Relaxed structures: Sr2NiTaO6

One point defect at a time was put into Sr2NiTaO6: O vacancy (6-fold site); Ni vacancy; Ta-on-Sr antisite. The perfect cell has 40 atoms. Its lattice was held, and the atoms relaxed.

Sr2NiTaO6 (I4/m), spin-polarized, relaxed in r2SCAN:
{"group": "I4/m", "cell": {"a": 5.45, "c": 8.076}, "sites": [["Ni", "2a", 0, 0, 0], ["O", "4e", 0, 0, 0.256], ["O", "8h", 0.2174, 0.7266, 0], ["Sr", "4d", 0, 0.5, 0.25], ["Ta", "2b", 0, 0, 0.5]]}

Sr2NiTaO6 (I4/m), spin-polarized, relaxed in PBEsol:
{"group": "I4/m", "cell": {"a": 5.482, "c": 7.85}, "sites": [["Ni", "2a", 0, 0, 0], ["O", "4e", 0, 0, 0.2487], ["O", "8h", 0.2212, 0.7262, 0], ["Sr", "4d", 0, 0.5, 0.25], ["Ta", "2b", 0, 0, 0.5]]}

A neutral O vacancy (6-fold site) in Sr2NiTaO6 (I4/m), 40-atom cell, spin-polarized, relaxed in r2SCAN:
{"group": "I4", "cell": {"a": 7.708, "c": 16.152}, "sites": [["Ni", "2a", 0, 0, 0.5019], ["Ni", "2a", 0, 0, 0.995], ["Ni", "4b", 0, 0.5, 0.248], ["O", "2a", 0, 0, 0.3748], ["O", "2a", 0, 0, 0.629], ["O", "2a", 0, 0, 0.8743], ["O", "4b", 0, 0.5, 0.1219], ["O", "4b", 0, 0.5, 0.3779], ["O", "8c", 0.0301, 0.2516, 0.7517], ["O", "8c", 0.0301, 0.7524, 0.4993], ["O", "8c", 0.0307, 0.7561, 0.0052], ["O", "8c", 0.0338, 0.2428, 0.2382], ["Sr", "8c", 0.239, 0.2429, 0.6261], ["Sr", "8c", 0.2434, 0.7531, 0.8768], ["Ta", "2a", 0, 0, 0.2612], ["Ta", "2a", 0, 0, 0.7514], ["Ta", "4b", 0, 0.5, 0.0015]]}

A neutral O vacancy (6-fold site) in Sr2NiTaO6 (I4/m), 40-atom cell, spin-polarized, relaxed in PBEsol (doubtful):
{"group": "I4", "cell": {"a": 7.752, "c": 15.7}, "sites": [["Ni", "2a", 0, 0, 0.0068], ["Ni", "2a", 0, 0, 0.501], ["Ni", "4b", 0, 0.5, 0.2482], ["O", "2a", 0, 0, 0.3763], ["O", "2a", 0, 0, 0.6239], ["O", "2a", 0, 0, 0.8726], ["O", "4b", 0, 0.5, 0.1248], ["O", "4b", 0, 0.5, 0.3749], ["O", "8c", 0.0204, 0.7512, 0.4987], ["O", "8c", 0.0207, 0.7578, 0.0062], ["O", "8c", 0.0268, 0.2524, 0.7499], ["O", "8c", 0.0316, 0.2439, 0.2396], ["Sr", "8c", 0.2415, 0.2441, 0.6254], ["Sr", "8c", 0.2417, 0.7555, 0.8768], ["Ta", "2a", 0, 0, 0.2596], ["Ta", "2a", 0, 0, 0.7504], ["Ta", "4b", 0, 0.5, 0.0015]]}

A neutral Ni vacancy in Sr2NiTaO6 (I4/m), 40-atom cell, spin-polarized, relaxed in r2SCAN:
{"group": "I4/m", "cell": {"a": 7.708, "c": 16.152}, "sites": [["Ni", "2b", 0, 0, 0.5], ["Ni", "4d", 0, 0.5, 0.25], ["O", "4e", 0, 0, 0.1405], ["O", "4e", 0, 0, 0.3826], ["O", "8g", 0, 0.5, 0.1251], ["O", "8h", 0.0286, 0.7445, 0], ["O", "8h", 0.0379, 0.7578, 0.5], ["O", "16i", 0.0311, 0.2566, 0.2555], ["Sr", "16i", 0.2375, 0.2399, 0.1214], ["Ta", "4c", 0, 0.5, 0], ["Ta", "4e", 0, 0, 0.2566]]}

A neutral Ni vacancy in Sr2NiTaO6 (I4/m), 40-atom cell, spin-polarized, relaxed in PBEsol:
{"group": "I4/m", "cell": {"a": 7.752, "c": 15.7}, "sites": [["Ni", "2b", 0, 0, 0.5], ["Ni", "4d", 0, 0.5, 0.25], ["O", "4e", 0, 0, 0.1371], ["O", "4e", 0, 0, 0.3824], ["O", "8g", 0, 0.5, 0.1282], ["O", "8h", 0.0272, 0.7435, 0], ["O", "8h", 0.0378, 0.7572, 0.5], ["O", "16i", 0.0312, 0.2564, 0.2544], ["Sr", "16i", 0.2358, 0.2376, 0.1206], ["Ta", "4c", 0, 0.5, 0], ["Ta", "4e", 0, 0, 0.2565]]}

A neutral Ta-on-Sr antisite in Sr2NiTaO6 (I4/m), 40-atom cell, spin-polarized, relaxed in r2SCAN:
{"group": "I-4", "cell": {"a": 7.708, "c": 16.152}, "sites": [["Ni", "8g", 0.2454, 0.2463, 0.6223], ["O", "8g", 0.0012, 0.6998, 0.3642], ["O", "8g", 0.0024, 0.1642, 0.6155], ["O", "8g", 0.0058, 0.2971, 0.8872], ["O", "8g", 0.007, 0.7871, 0.1132], ["O", "8g", 0.1969, 0.1983, 0.4983], ["O", "8g", 0.2288, 0.7385, 0.7456], ["Sr", "2a", 0, 0, 0], ["Sr", "2c", 0, 0.5, 0.25], ["Sr", "2d", 0, 0.5, 0.75], ["Sr", "4e", 0, 0, 0.2465], ["Sr", "4f", 0, 0.5, 0.0086], ["Ta", "2b", 0, 0, 0.5], ["Ta", "8g", 0.2438, 0.2445, 0.3741]]}

A neutral Ta-on-Sr antisite in Sr2NiTaO6 (I4/m), 40-atom cell, spin-polarized, relaxed in PBEsol:
{"group": "I-4", "cell": {"a": 7.752, "c": 15.7}, "sites": [["Ni", "8g", 0.2444, 0.2464, 0.6229], ["O", "8g", 0.0014, 0.1627, 0.6148], ["O", "8g", 0.0016, 0.7028, 0.3634], ["O", "8g", 0.006, 0.2954, 0.8876], ["O", "8g", 0.0076, 0.7846, 0.1138], ["O", "8g", 0.1968, 0.7998, 0.4998], ["O", "8g", 0.2253, 0.7375, 0.7482], ["Sr", "2a", 0, 0, 0], ["Sr", "2c", 0, 0.5, 0.25], ["Sr", "2d", 0, 0.5, 0.75], ["Sr", "4e", 0, 0, 0.2466], ["Sr", "4f", 0, 0.5, 0.0093], ["Ta", "2b", 0, 0, 0.5], ["Ta", "8g", 0.2445, 0.2451, 0.3742]]}
